Relaxed structures from a DFT study of gaseous Ru(cod)(CO); name: carbonyl(1,5-cyclooctadiene)ruthenium

They can include metastable forms and fragments. An ion may have rearranged or come apart. Learned potentials proposed many of the starting structures.

The neutral form of Ru(cod)(CO) (9 C, 12 H, 1 O and 1 Ru atoms, singlet), relaxed in ωB97X-D3(BJ):
23
pbc="F F F"
Ru 0.007 -1.351 1.044
C 0.862 1.547 0.933
C -0.539 1.567 0.305
C -1.25 0.226 0.481
C -1.227 -0.819 -0.504
C -0.455 -0.746 -1.811
C 0.995 -0.242 -1.636
C 1.577 -0.63 -0.287
C 1.484 0.168 0.867
H 1.524 2.295 0.457
H 0.787 1.825 1.996
H -0.488 1.824 -0.764
H -1.139 2.362 0.775
H -2.165 0.3 1.079
H -2.123 -1.454 -0.565
H -0.996 -0.125 -2.549
H -0.429 -1.765 -2.232
H 1.622 -0.661 -2.438
H 1.043 0.85 -1.762
H 2.364 -1.398 -0.299
H 2.201 -0.056 1.675
C -1.392 -1.79 2.247
O -2.261 -1.924 2.988

The cation of Ru(cod)(CO) (9 C, 12 H, 1 O and 1 Ru atoms, charge +1, doublet), relaxed in ωB97X-D3(BJ):
23
pbc="F F F"
Ru -0.285 -1.036 1.328
C 1.031 1.623 0.81
C -0.304 1.723 0.048
C -1.243 0.55 0.311
C -1.303 -0.63 -0.476
C -0.406 -0.965 -1.648
C 1.066 -0.557 -1.459
C 1.548 -0.758 -0.036
C 1.561 0.211 0.941
H 1.797 2.256 0.328
H 0.905 2.029 1.825
H -0.138 1.816 -1.034
H -0.812 2.648 0.353
H -2.161 0.809 0.853
H -2.267 -1.153 -0.499
H -0.821 -0.501 -2.56
H -0.47 -2.052 -1.815
H 1.693 -1.165 -2.127
H 1.229 0.487 -1.754
H 2.112 -1.679 0.168
H 2.16 0.005 1.841
C -1.949 -1.661 2.092
O -2.945 -1.999 2.51

The anion of Ru(cod)(CO) (9 C, 12 H, 1 O and 1 Ru atoms, charge -1, doublet), relaxed in ωB97X-D3(BJ):
23
pbc="F F F"
Ru 0.049 -1.262 1.195
C 0.671 -0.877 -1.777
C 1.591 0.157 -1.091
C 1.623 -0.047 0.423
C 0.785 0.688 1.351
C -0.267 1.678 0.869
C -1.177 1.097 -0.237
C -1.313 -0.426 -0.153
C -0.467 -1.337 -0.872
H 0.294 -0.484 -2.749
H 1.274 -1.769 -2.028
H 1.271 1.184 -1.342
H 2.612 0.066 -1.506
H 2.609 -0.341 0.822
H 1.23 0.966 2.319
H 0.194 2.626 0.515
H -0.891 1.943 1.74
H -2.179 1.554 -0.158
H -0.802 1.382 -1.235
H -2.345 -0.764 0.012
H -0.934 -2.285 -1.184
C -1.415 -1.754 2.255
O -2.414 -1.992 2.831
